Relaxed structures from a DFT study of a Ga dangling bond (backed by three N) near the interface of Si3N4 on the polar faces of GaN

They can include metastable forms and reference structures, such as a clean host or a free molecule. Learned potentials proposed many of the starting structures, and made any amorphous part.

A reaction's end (Ga75H23N146Si50), relaxed in r2SCAN:
294
Lattice="11.4786 0 0 -0.4415 11.4701 0 -0.2932 -0.2245 23.9293" pbc="T T T"
H 7.221 10.299 0.021
N 10.16 1.234 0.443
N 0.032 6.629 0.55
N 9.184 4.406 0.691
N 1.684 0.431 0.837
N 6.992 1.965 0.796
N 3.839 2.714 0.847
N 0.761 3.567 0.842
N 6.134 4.982 0.774
N 2.166 8.853 0.827
N 10.536 9.633 0.776
N 4.302 11.091 0.785
N 3.057 5.774 0.862
N 8.302 7.352 0.926
N 5.262 8.075 0.891
N 7.412 10.402 1.007
Ga 8.736 2.499 1.25
Ga 10.132 7.838 1.346
Ga 9.228 10.97 1.306
Ga 6.528 0.274 1.448
Ga 0.402 1.678 1.357
Ga 5.692 3.171 1.41
Ga 10.95 4.874 1.424
Ga 4.75 6.259 1.417
Ga 1.784 7.026 1.364
Ga 0.839 10.18 1.377
Ga 3.37 0.9 1.453
Ga 2.583 4.085 1.467
Ga 7.846 5.559 1.466
Ga 3.916 9.335 1.487
Ga 6.997 8.611 1.554
N 0.351 1.736 3.334
N 8.791 2.501 3.266
N 10.963 4.827 3.342
N 1.689 7.079 3.348
N 10.101 7.839 3.307
N 9.214 10.932 3.285
N 6.53 0.192 3.4
N 3.469 0.942 3.403
N 5.65 3.255 3.369
N 2.567 3.996 3.407
N 7.871 5.543 3.385
N 4.811 6.309 3.385
N 3.907 9.356 3.405
N 0.809 10.115 3.352
N 6.999 8.605 3.458
Ga 1.676 0.443 3.979
Ga 10.084 1.23 3.981
Ga 7.008 1.992 3.958
Ga 3.897 2.728 4.025
Ga 0.8 3.505 3.994
Ga 9.207 4.261 3.983
Ga 6.098 5.022 4.022
Ga 3.02 5.799 3.985
Ga -0.056 6.596 4.015
Ga 8.347 7.329 4.016
Ga 2.118 8.852 4.008
Ga 10.523 9.64 3.963
Ga 7.452 10.42 3.999
Ga 4.34 11.15 4.049
Ga 5.226 8.075 4.053
N 10.079 1.212 5.943
N 7 1.981 5.927
N 0.805 3.505 5.948
N 9.209 4.265 5.934
N 3.017 5.79 5.949
N 10.514 9.634 5.921
N 7.448 10.402 5.949
N 1.678 0.444 5.952
N 3.896 2.732 5.975
N 6.108 5.019 5.964
N -0.072 6.573 5.961
N 8.335 7.332 5.957
N 5.223 8.081 5.985
N 2.124 8.857 5.953
N 4.338 11.146 5.992
Ga 6.558 0.2 6.585
Ga 3.44 0.953 6.609
Ga 0.364 1.726 6.6
Ga 8.755 2.483 6.583
Ga 5.664 3.232 6.596
Ga 2.573 4.008 6.604
Ga 10.974 4.778 6.59
Ga 7.876 5.541 6.565
Ga 4.778 6.287 6.6
Ga 1.707 7.071 6.591
Ga 10.094 7.866 6.597
Ga 6.997 8.615 6.574
Ga 3.887 9.353 6.594
Ga 0.797 10.127 6.591
Ga 9.208 10.9 6.602
N 6.55 0.188 8.542
N 8.748 2.489 8.535
N 10.987 4.777 8.542
N 7.869 5.551 8.502
N 4.781 6.271 8.547
N 1.713 7.066 8.534
N 10.097 7.885 8.546
N 6.988 8.617 8.519
N 3.882 9.33 8.529
N 3.435 0.944 8.565
N 0.363 1.726 8.562
N 5.653 3.222 8.55
N 2.577 3.994 8.568
N 0.797 10.107 8.55
N 9.205 10.896 8.564
Ga 9.198 4.29 9.129
Ga -0.06 6.587 9.136
Ga 8.323 7.34 9.119
Ga 5.226 8.066 9.136
Ga 4.327 11.112 9.13
Ga 1.661 0.412 9.196
Ga 10.072 1.217 9.187
Ga 6.986 1.969 9.19
Ga 3.893 2.722 9.231
Ga 0.827 3.497 9.238
Ga 6.118 5.002 9.164
Ga 3.008 5.779 9.204
Ga 2.124 8.842 9.208
Ga 7.433 10.389 9.188
Ga 10.532 9.661 9.273
N 8.333 7.363 11.034
N 1.621 0.374 11.13
N 10.046 1.233 11.129
N 9.194 4.333 11.053
N 6.129 4.971 11.116
N -0.062 6.621 11.056
N 5.24 8.03 11.072
N 4.303 11.05 11.052
N 6.99 1.958 11.156
N 3.894 2.686 11.218
N 0.83 3.508 11.24
N 3.004 5.771 11.153
N 2.136 8.816 11.17
N 7.41 10.393 11.161
N 10.528 9.718 11.305
Ga 6.458 0.162 11.725
Ga 3.404 0.84 11.686
Ga 8.77 2.557 11.702
Ga 10.962 4.853 11.65
Ga 7.863 5.612 11.719
Ga 4.792 6.244 11.714
Ga 10.081 7.877 11.728
Ga 6.992 8.58 11.698
Ga 3.925 9.266 11.735
Ga 0.343 1.682 11.821
Ga 5.676 3.207 11.809
Ga 1.675 7.031 11.816
Ga 2.61 4.019 11.944
Ga 9.113 10.99 11.863
Ga 0.898 10.082 11.986
H 3.228 0.43 13.194
H 0.273 1.472 13.365
N 6.084 0.095 13.568
N 8.975 2.949 13.551
N 10.806 5.199 13.583
N 8.086 5.772 13.637
N 4.997 6.146 13.612
N 10.001 7.812 13.627
N 6.99 8.292 13.591
N 1.418 7.102 13.741
N 4.055 8.712 13.739
H 3.954 1.279 13.76
N 3.012 4.226 13.82
N 9.016 -0.001 13.937
N 5.711 3.26 13.897
H -0.001 4.535 14.001
N 1.522 9.779 13.962
H 6.67 3.569 14.085
Si 9.168 4.574 14.08
H 4.238 9.655 14.117
H 4.104 1.939 14.208
Si 8.403 7.421 14.151
Si 5.494 7.647 14.198
Si -0.209 6.835 14.264
Si 4.608 4.683 14.377
H 0.483 2.659 14.459
Si 2.38 8.331 14.482
H 9.306 10.96 14.485
Si 5.649 1.424 14.643
Si 6.944 11.207 14.63
Si 8.866 1.719 14.721
N 0.581 3.406 15.15
N 7.298 1.397 15.327
Si 2.205 3.909 15.29
Si 0.905 10.594 15.261
N 1.562 0.8 15.53
N 9.226 4.329 15.747
N 10.683 10.658 15.687
N 10.133 1.842 15.911
N 3.372 2.75 15.926
N 5.701 7.664 15.908
N 8.475 7.867 15.857
N 6.588 10.187 15.931
N 4.697 0.483 15.985
N -0.379 6.793 16.016
N 4.721 4.85 16.114
Si 10.64 3.466 16.174
N 2.817 8.046 16.171
Si -0.073 0.81 16.295
Si 3.047 1.173 16.346
H 9.061 5.116 16.36
N 1.965 5.265 16.405
Si 7.047 8.603 16.444
Si 9.811 7.589 16.899
Si 4.385 7.934 16.908
N 1.296 10.022 16.906
Si 4.56 3.366 17.026
Si 5.281 10.869 16.951
H 6.452 2.095 17.102
Si 3.452 5.408 17.22
Si 0.51 5.76 17.159
Si -0.355 10.2 17.306
N 11.089 4.214 17.618
Si 2.52 9.166 17.615
N 4.258 9.574 17.551
N 5.727 2.394 17.76
H 6.818 6.046 17.841
N 10.307 8.918 17.945
N -0.129 0.317 18.017
N 2.586 1.359 17.974
N 9.405 6.436 18.09
N 4.07 6.711 18.115
N 6.874 0.127 18.194
N 3.506 4.026 18.234
N 7.097 8.775 18.158
H 2.034 0.626 18.393
H 8.762 2.138 18.641
N 0.614 6.753 18.596
Si 7.935 5.991 18.798
Si 7.388 10.364 18.894
Si 2.677 2.749 18.963
N 9.655 2.207 19.124
Si 10.072 3.888 19.056
Si 5.937 1.28 19.174
N 8.363 4.427 19.343
N 2.114 8.852 19.349
Si 10.375 0.687 19.428
Si 10.574 6.515 19.375
N 8.993 10.673 19.515
Si 6.511 8.128 19.724
Si 10.121 9.297 19.651
Si 4.284 6.281 19.838
N 4.988 -0.057 19.963
N 1.298 3.034 19.981
Si 1.611 7.273 19.955
N 3.814 2.312 20.147
N 10.934 4.982 20.082
N 5.438 4.906 20.184
N 7.508 6.863 20.25
N 2.572 5.867 20.289
N 9.908 7.772 20.323
N 4.905 7.926 20.285
N 6.65 9.755 20.326
N 6.411 2.477 20.396
Si 7.124 4.044 20.448
N 2.15 0.321 20.528
Si 1.128 4.66 20.626
N -0.019 9.89 20.609
Si 1.726 10.066 20.597
Si 3.784 0.747 20.807
Si 4.906 3.373 20.776
Si 4.79 9.739 20.813
N 10.995 0.939 21.145
Si 1.136 1.601 21.068
H -0.381 10.702 21.125
Si 8.702 7.374 21.475
H 0.167 8.236 21.534
N 0.709 7.372 21.575
N 3.148 9.878 21.686
Si 7.269 10.097 21.925
N 8.368 0.289 22.148
N 7.369 4.311 22.186
N 0.776 4.834 22.333
N 8.215 8.749 22.327
N 4.523 3.643 22.431
N 9.551 6.03 22.369
N 5.539 10.151 22.413
H 7.566 0.828 22.497
N 4.086 0.942 22.484
Si 9.807 1.262 22.504
N 1.681 2.305 22.549
N 10.125 3.038 22.525
H 5.503 6.128 22.578
Si -0.16 6.241 22.658
Si 8.974 4.4 22.845
Si 5.793 4.729 22.955
Si 4.058 10.829 22.966
Si 3.433 2.409 23.055
Si 0.384 3.355 23.05
H 1.931 8.623 23.734
H 10.167 9.388 23.685
H 7.954 7.275 23.844
H 5.007 7.9 23.8

A reaction's end (Ga75H23N146Si50), relaxed in HSE06:
294
Lattice="11.4786 0 0 -0.4415 11.4701 0 -0.2932 -0.2245 23.9293" pbc="T T T"
H 7.252 10.302 0.025
N 10.163 1.231 0.448
N 0.031 6.629 0.54
N 9.184 4.404 0.684
N 6.996 1.965 0.819
N 3.84 2.714 0.837
N 0.764 3.566 0.835
N 6.133 4.98 0.761
N 2.168 8.858 0.839
N 10.541 9.636 0.792
N 4.305 11.088 0.778
N 1.688 0.433 0.863
N 3.057 5.777 0.886
N 8.308 7.357 0.929
N 5.267 8.078 0.901
N 7.42 10.403 1.013
Ga 8.741 2.499 1.254
Ga 9.234 10.972 1.322
Ga 0.405 1.682 1.362
Ga 5.692 3.174 1.409
Ga 10.953 4.875 1.414
Ga 4.755 6.261 1.417
Ga 1.781 7.03 1.368
Ga 10.137 7.84 1.352
Ga 0.843 10.183 1.397
Ga 6.53 0.27 1.45
Ga 3.378 0.902 1.455
Ga 2.584 4.082 1.466
Ga 7.847 5.561 1.456
Ga 3.919 9.338 1.496
Ga 7.002 8.614 1.562
N 0.357 1.744 3.341
N 8.8 2.506 3.273
N 10.97 4.834 3.337
N 10.109 7.847 3.314
N 9.223 10.939 3.302
N 6.535 0.196 3.404
N 3.478 0.949 3.407
N 5.655 3.263 3.37
N 2.571 4.001 3.41
N 7.878 5.55 3.378
N 4.818 6.317 3.388
N 1.693 7.091 3.355
N 3.912 9.366 3.416
N 0.817 10.124 3.369
N 7.006 8.613 3.466
Ga 1.685 0.453 3.988
Ga 10.094 1.239 3.994
Ga 7.014 1.998 3.955
Ga 3.903 2.736 4.031
Ga 0.804 3.511 4
Ga 9.214 4.27 3.981
Ga 6.105 5.031 4.021
Ga 3.026 5.807 3.981
Ga -0.05 6.601 4.018
Ga 8.354 7.335 4.017
Ga 2.124 8.862 4.025
Ga 10.533 9.647 3.979
Ga 7.458 10.428 4.007
Ga 5.232 8.084 4.058
Ga 4.346 11.159 4.059
N 7.009 1.99 5.928
N 9.219 4.278 5.933
N 3.024 5.806 5.949
N 10.533 9.648 5.938
N 1.691 0.46 5.964
N 10.096 1.226 5.958
N 3.904 2.745 5.983
N 0.812 3.513 5.957
N 6.119 5.034 5.963
N -0.063 6.583 5.965
N 8.347 7.346 5.958
N 5.23 8.097 5.992
N 2.133 8.877 5.974
N 7.457 10.415 5.959
N 4.345 11.162 6.004
Ga 6.565 0.211 6.596
Ga 3.449 0.968 6.626
Ga 0.383 1.734 6.626
Ga 8.764 2.496 6.582
Ga 5.677 3.245 6.593
Ga 2.579 4.026 6.603
Ga 10.983 4.79 6.594
Ga 7.888 5.555 6.564
Ga 4.787 6.301 6.599
Ga 1.715 7.087 6.595
Ga 10.107 7.879 6.603
Ga 7.008 8.625 6.575
Ga 3.898 9.371 6.612
Ga 0.812 10.154 6.623
Ga 9.22 10.912 6.607
N 8.758 2.502 8.533
N 5.67 3.24 8.546
N 10.997 4.792 8.547
N 7.885 5.569 8.501
N 4.792 6.292 8.546
N 1.72 7.093 8.538
N 7.002 8.627 8.518
N 6.556 0.197 8.558
N 3.451 0.971 8.587
N 0.393 1.73 8.602
N 2.579 4.023 8.566
N 10.114 7.907 8.553
N 3.897 9.357 8.552
N 0.822 10.153 8.598
N 9.221 10.908 8.564
Ga 9.208 4.303 9.129
Ga -0.05 6.603 9.142
Ga 8.339 7.357 9.123
Ga 5.241 8.084 9.141
Ga 10.083 1.229 9.183
Ga 6.996 1.982 9.191
Ga 3.903 2.76 9.219
Ga 0.835 3.515 9.25
Ga 6.134 5.022 9.157
Ga 3.018 5.807 9.2
Ga 2.139 8.862 9.225
Ga 7.453 10.396 9.183
Ga 4.33 11.14 9.165
Ga 1.709 0.445 9.289
Ga 10.55 9.682 9.287
N 8.351 7.38 11.037
N 10.052 1.242 11.113
N 9.202 4.342 11.052
N 6.149 4.99 11.104
N 3.012 5.816 11.145
N -0.055 6.637 11.062
N 5.255 8.051 11.077
N 7.446 10.389 11.146
N 4.295 11.086 11.105
N 6.992 1.961 11.158
N 3.903 2.771 11.187
N 2.153 8.839 11.183
N 1.735 0.434 11.289
N 0.83 3.526 11.254
N 10.562 9.748 11.321
Ga 6.5 0.145 11.712
Ga 8.775 2.566 11.696
Ga 10.961 4.871 11.658
Ga 7.877 5.627 11.716
Ga 4.809 6.257 11.708
Ga 10.095 7.901 11.737
Ga 7.007 8.589 11.709
Ga 3.53 0.968 11.802
Ga 5.684 3.232 11.795
Ga 1.677 7.059 11.821
Ga 3.941 9.278 11.755
Ga 0.331 1.707 11.851
Ga 2.605 4.079 11.928
Ga 9.132 11.006 11.871
Ga 0.933 10.103 12.016
H 4.094 1.14 13.443
H 0.023 1.457 13.375
H 2.366 2.231 13.442
N 6.127 -0.084 13.53
N 8.947 2.954 13.547
N 10.798 5.201 13.59
N 8.09 5.776 13.629
N 5.034 6.106 13.6
N 9.997 7.818 13.634
N 6.99 8.28 13.598
H 1.943 1.666 13.692
N 1.395 7.14 13.742
N 4.059 8.678 13.745
N 2.954 4.332 13.809
N 9.031 -0.006 13.934
N 5.585 3.155 13.854
H -0.017 4.537 14.013
N 1.57 9.822 13.968
H 6.549 3.386 14.11
Si 9.155 4.572 14.078
H 4.271 9.613 14.122
Si 8.402 7.414 14.153
Si 5.501 7.612 14.195
Si -0.221 6.836 14.269
Si 4.567 4.656 14.356
Si 5.519 1.274 14.485
H 0.423 2.658 14.461
Si 2.386 8.339 14.486
H 9.331 10.977 14.481
Si 6.963 11.167 14.621
Si 8.814 1.714 14.704
N 7.221 1.362 15.232
N 0.55 3.395 15.155
Si 2.175 3.916 15.27
Si 0.884 10.579 15.271
N 1.505 0.785 15.531
N 9.203 4.324 15.744
N 10.662 10.629 15.691
N 3.355 2.723 15.83
N 4.636 0.427 15.887
N 10.084 1.832 15.908
N 5.694 7.643 15.907
N 8.467 7.849 15.861
N 6.595 10.168 15.935
N -0.392 6.781 16.018
N 4.699 4.818 16.089
Si 10.607 3.453 16.172
N 2.806 8.037 16.173
Si -0.123 0.791 16.287
Si 3.019 1.161 16.287
H 9.042 5.109 16.358
N 1.946 5.247 16.411
Si 7.037 8.582 16.443
Si 9.803 7.575 16.903
Si 4.378 7.921 16.903
N 1.282 10.012 16.905
Si 5.267 10.857 16.909
H 6.379 2.006 17.03
Si 4.526 3.32 16.966
Si 3.446 5.381 17.207
Si 0.487 5.742 17.158
Si -0.368 10.189 17.312
N 4.247 9.566 17.531
N 11.063 4.205 17.613
Si 2.513 9.155 17.602
N 5.671 2.323 17.699
H 6.809 6.046 17.847
N 2.588 1.344 17.93
N 10.298 8.904 17.947
N -0.152 0.307 18.009
N 9.399 6.424 18.094
N 4.063 6.688 18.101
N 6.843 0.11 18.171
N 3.5 3.984 18.195
N 7.085 8.758 18.157
H 2.036 0.607 18.339
N 0.6 6.739 18.59
H 8.737 2.137 18.681
Si 7.928 5.986 18.801
Si 2.674 2.719 18.94
Si 7.364 10.353 18.877
Si 5.9 1.267 19.142
N 9.648 2.202 19.125
Si 10.06 3.883 19.052
N 8.355 4.421 19.341
N 2.11 8.837 19.336
Si 10.36 0.678 19.426
Si 10.566 6.506 19.379
N 8.973 10.665 19.504
Si 10.104 9.289 19.645
Si 6.501 8.117 19.72
Si 4.276 6.271 19.823
Si 1.602 7.257 19.937
N 4.977 -0.074 19.953
N 1.3 3.023 19.966
N 3.811 2.286 20.126
N 10.93 4.97 20.078
N 5.425 4.897 20.177
N 2.563 5.851 20.268
N 7.496 6.852 20.252
N 9.894 7.766 20.324
N 4.894 7.918 20.27
N 6.637 9.747 20.317
N 6.394 2.475 20.351
Si 7.109 4.038 20.435
N 2.139 0.311 20.507
Si 1.125 4.65 20.611
N -0.027 9.883 20.589
Si 1.719 10.055 20.576
Si 3.773 0.724 20.801
Si 4.895 3.357 20.754
Si 4.783 9.735 20.8
N 10.991 0.928 21.141
Si 1.132 1.595 21.053
H -0.382 10.696 21.104
N 0.696 7.354 21.549
Si 8.689 7.364 21.472
H 0.152 8.214 21.499
N 3.141 9.881 21.669
Si 7.261 10.085 21.915
N 8.372 0.271 22.157
N 7.364 4.291 22.173
N 0.773 4.823 22.321
N 8.196 8.734 22.324
N 4.521 3.624 22.413
N 9.544 6.018 22.363
N 5.531 10.142 22.401
H 7.57 0.814 22.493
N 4.074 0.931 22.476
Si 9.809 1.25 22.508
N 1.676 2.296 22.538
N 10.122 3.025 22.527
H 5.491 6.11 22.562
Si -0.169 6.227 22.642
Si 8.97 4.388 22.837
Si 5.788 4.713 22.938
Si 3.428 2.399 23.044
Si 0.38 3.346 23.042
Si 4.054 10.822 22.956
H 1.93 8.635 23.749
H 10.18 9.396 23.703
H 7.965 7.293 23.85
H 5.013 7.908 23.813

A reaction's end (Ga75H23N146Si50), relaxed in HSE06:
294
Lattice="11.4786 0 0 -0.4415 11.4701 0 -0.2932 -0.2245 23.9293" pbc="T T T"
H 7.225 10.295 0.021
N 10.162 1.233 0.443
N 0.029 6.629 0.542
N 9.185 4.406 0.687
N 6.994 1.964 0.815
N 3.841 2.713 0.843
N 0.763 3.567 0.838
N 6.135 4.981 0.77
N 2.166 8.853 0.833
N 10.536 9.633 0.785
N 4.305 11.086 0.778
N 1.685 0.43 0.857
N 3.057 5.773 0.881
N 8.304 7.354 0.928
N 5.264 8.074 0.897
N 7.414 10.399 1.006
Ga 8.739 2.499 1.251
Ga 10.133 7.837 1.35
Ga 9.228 10.969 1.309
Ga 6.53 0.269 1.45
Ga 0.403 1.679 1.358
Ga 5.692 3.172 1.41
Ga 10.951 4.874 1.417
Ga 4.752 6.257 1.42
Ga 1.781 7.025 1.366
Ga 0.838 10.179 1.387
Ga 3.375 0.899 1.451
Ga 2.583 4.081 1.468
Ga 7.847 5.559 1.463
Ga 3.916 9.334 1.489
Ga 6.998 8.61 1.559
N 0.35 1.736 3.335
N 8.794 2.501 3.268
N 10.963 4.826 3.337
N 1.687 7.078 3.35
N 10.101 7.837 3.311
N 9.214 10.931 3.289
N 6.53 0.189 3.401
N 3.473 0.94 3.402
N 5.65 3.255 3.369
N 2.567 3.993 3.408
N 7.872 5.542 3.382
N 4.812 6.307 3.389
N 3.908 9.355 3.408
N 0.809 10.113 3.359
N 7 8.604 3.462
Ga 1.678 0.443 3.976
Ga 10.084 1.229 3.983
Ga 7.009 1.991 3.954
Ga 3.898 2.726 4.025
Ga 0.799 3.504 3.994
Ga 9.208 4.261 3.982
Ga 6.099 5.021 4.023
Ga 3.021 5.796 3.982
Ga -0.056 6.593 4.016
Ga 8.347 7.326 4.018
Ga 2.118 8.85 4.011
Ga 10.522 9.638 3.967
Ga 7.453 10.418 4.002
Ga 5.227 8.073 4.055
Ga 4.341 11.148 4.051
N 10.079 1.21 5.944
N 7 1.979 5.926
N 0.805 3.504 5.948
N 9.21 4.264 5.934
N 3.017 5.788 5.949
N 10.513 9.631 5.924
N 1.679 0.443 5.95
N 3.897 2.729 5.975
N 6.109 5.017 5.965
N -0.072 6.57 5.962
N 8.335 7.33 5.959
N 5.224 8.078 5.987
N 2.125 8.854 5.955
N 7.449 10.399 5.952
N 4.339 11.143 5.993
Ga 6.559 0.198 6.585
Ga 3.44 0.951 6.608
Ga 0.365 1.724 6.598
Ga 8.755 2.482 6.582
Ga 5.665 3.229 6.595
Ga 2.574 4.006 6.602
Ga 10.974 4.777 6.59
Ga 7.877 5.539 6.566
Ga 4.778 6.284 6.6
Ga 1.707 7.068 6.591
Ga 10.095 7.863 6.598
Ga 6.998 8.613 6.576
Ga 3.887 9.351 6.596
Ga 0.798 10.126 6.59
Ga 9.208 10.898 6.604
N 6.551 0.185 8.542
N 8.747 2.486 8.534
N 10.986 4.775 8.543
N 7.869 5.547 8.504
N 4.781 6.268 8.548
N 1.713 7.063 8.534
N 10.097 7.882 8.547
N 6.988 8.614 8.521
N 3.882 9.327 8.531
N 0.797 10.104 8.549
N 3.437 0.941 8.563
N 0.363 1.724 8.56
N 5.653 3.219 8.551
N 2.578 3.991 8.566
N 9.204 10.894 8.566
Ga 9.198 4.287 9.129
Ga -0.061 6.584 9.137
Ga 8.323 7.337 9.12
Ga 5.226 8.062 9.137
Ga 4.328 11.109 9.131
Ga 1.663 0.41 9.194
Ga 10.073 1.215 9.184
Ga 6.985 1.966 9.189
Ga 3.892 2.717 9.231
Ga 0.828 3.495 9.234
Ga 6.117 4.998 9.164
Ga 3.008 5.776 9.204
Ga 2.124 8.839 9.207
Ga 7.432 10.387 9.19
Ga 10.532 9.658 9.273
N 8.331 7.359 11.036
N 1.621 0.37 11.124
N 10.046 1.231 11.126
N 9.195 4.329 11.054
N 6.129 4.965 11.118
N -0.063 6.618 11.057
N 5.24 8.024 11.074
N 4.307 11.043 11.051
N 6.99 1.956 11.155
N 3.893 2.681 11.218
N 0.831 3.507 11.235
N 3.003 5.769 11.154
N 2.135 8.814 11.169
N 7.41 10.389 11.165
N 10.527 9.714 11.306
Ga 10.962 4.849 11.648
Ga 6.457 0.161 11.726
Ga 3.404 0.83 11.703
Ga 8.77 2.554 11.701
Ga 7.864 5.607 11.719
Ga 4.792 6.238 11.715
Ga 10.079 7.873 11.729
Ga 6.99 8.575 11.7
Ga 3.924 9.262 11.731
Ga 0.346 1.679 11.81
Ga 5.672 3.2 11.805
Ga 1.673 7.03 11.815
Ga 2.612 4.015 11.939
Ga 9.114 10.988 11.855
Ga 0.899 10.082 11.982
H 3.229 0.401 13.194
H 0.279 1.475 13.361
N 6.091 0.116 13.573
N 8.974 2.946 13.55
N 10.808 5.192 13.583
N 8.088 5.763 13.636
N 5 6.133 13.614
N 9.995 7.801 13.627
N 6.986 8.28 13.593
N 1.411 7.102 13.741
N 4.051 8.701 13.738
H 4.024 1.351 13.812
N 3.01 4.223 13.822
N 9.016 0.007 13.944
N 5.704 3.245 13.913
H -0.003 4.53 14.005
N 1.516 9.774 13.964
H 6.66 3.56 14.097
Si 9.173 4.57 14.076
H 4.235 9.641 14.117
Si 8.399 7.41 14.152
Si 5.491 7.638 14.197
H 4.04 2.001 14.267
Si -0.214 6.829 14.262
Si 4.601 4.677 14.382
H 0.492 2.656 14.471
Si 2.375 8.33 14.482
H 9.305 10.971 14.491
Si 6.946 11.219 14.637
Si 5.663 1.437 14.653
Si 8.873 1.722 14.725
N 0.587 3.406 15.157
N 7.306 1.401 15.338
Si 2.206 3.919 15.296
Si 0.91 10.594 15.263
N 1.569 0.8 15.536
N 9.231 4.324 15.742
N 10.69 10.665 15.686
N 10.144 1.845 15.909
N 3.375 2.755 15.924
N 5.699 7.665 15.907
N 8.471 7.863 15.857
N 6.586 10.191 15.929
N 4.705 0.502 15.984
N -0.385 6.789 16.014
N 4.71 4.851 16.118
Si 10.644 3.468 16.172
N 2.816 8.047 16.172
Si -0.063 0.813 16.295
Si 3.051 1.177 16.349
H 9.065 5.109 16.357
N 1.959 5.267 16.412
Si 7.044 8.605 16.437
Si 9.809 7.587 16.897
Si 4.385 7.94 16.906
N 1.296 10.023 16.904
Si 5.284 10.876 16.948
Si 4.556 3.37 17.031
H 6.441 2.087 17.103
Si 3.446 5.413 17.223
Si 0.499 5.761 17.159
Si -0.355 10.203 17.303
N 4.253 9.581 17.538
N 11.084 4.221 17.617
Si 2.52 9.165 17.608
N 5.718 2.391 17.759
H 6.818 6.056 17.845
N 10.306 8.919 17.937
N -0.127 0.318 18.015
N 2.584 1.369 17.972
N 9.408 6.435 18.09
N 4.067 6.717 18.114
N 6.863 0.131 18.194
N 3.507 4.031 18.239
N 7.092 8.781 18.153
H 2.029 0.638 18.388
N 0.611 6.756 18.591
H 8.754 2.147 18.679
Si 7.938 5.996 18.8
Si 7.383 10.368 18.887
Si 2.683 2.751 18.968
N 9.664 2.215 19.123
Si 10.073 3.897 19.054
Si 5.924 1.286 19.174
N 8.364 4.433 19.345
N 2.118 8.851 19.342
Si 10.379 0.691 19.426
Si 10.575 6.52 19.376
N 8.991 10.679 19.504
Si 10.118 9.302 19.639
Si 6.511 8.132 19.717
Si 4.283 6.285 19.834
Si 1.609 7.273 19.945
N 4.99 -0.057 19.962
N 1.307 3.042 19.985
N 3.825 2.304 20.142
N 10.939 4.987 20.079
N 5.436 4.911 20.192
N 7.507 6.866 20.247
N 2.57 5.872 20.282
N 9.903 7.78 20.319
N 4.907 7.932 20.278
N 6.651 9.757 20.321
N 6.411 2.487 20.389
Si 7.12 4.056 20.447
N 2.149 0.324 20.52
Si 1.131 4.668 20.623
N -0.016 9.894 20.59
Si 1.729 10.068 20.582
Si 3.783 0.739 20.809
Si 4.909 3.371 20.775
Si 4.794 9.745 20.805
N 11 0.941 21.144
Si 1.14 1.607 21.064
H -0.375 10.707 21.103
Si 8.699 7.377 21.47
H 0.151 8.225 21.503
N 0.698 7.367 21.556
N 3.152 9.891 21.672
Si 7.273 10.095 21.918
N 8.377 0.283 22.151
N 7.37 4.313 22.183
N 0.776 4.834 22.329
N 8.209 8.745 22.324
N 4.524 3.638 22.429
N 9.549 6.03 22.363
N 5.541 10.153 22.403
H 7.573 0.825 22.481
N 4.083 0.941 22.483
Si 9.813 1.26 22.507
N 1.683 2.307 22.547
N 10.127 3.036 22.527
H 5.496 6.123 22.576
Si -0.166 6.238 22.648
Si 8.975 4.4 22.843
Si 5.793 4.725 22.95
Si 0.383 3.355 23.047
Si 4.061 10.83 22.958
Si 3.433 2.408 23.052
H 1.928 8.627 23.743
H 10.169 9.388 23.696
H 7.961 7.281 23.848
H 5.01 7.897 23.809
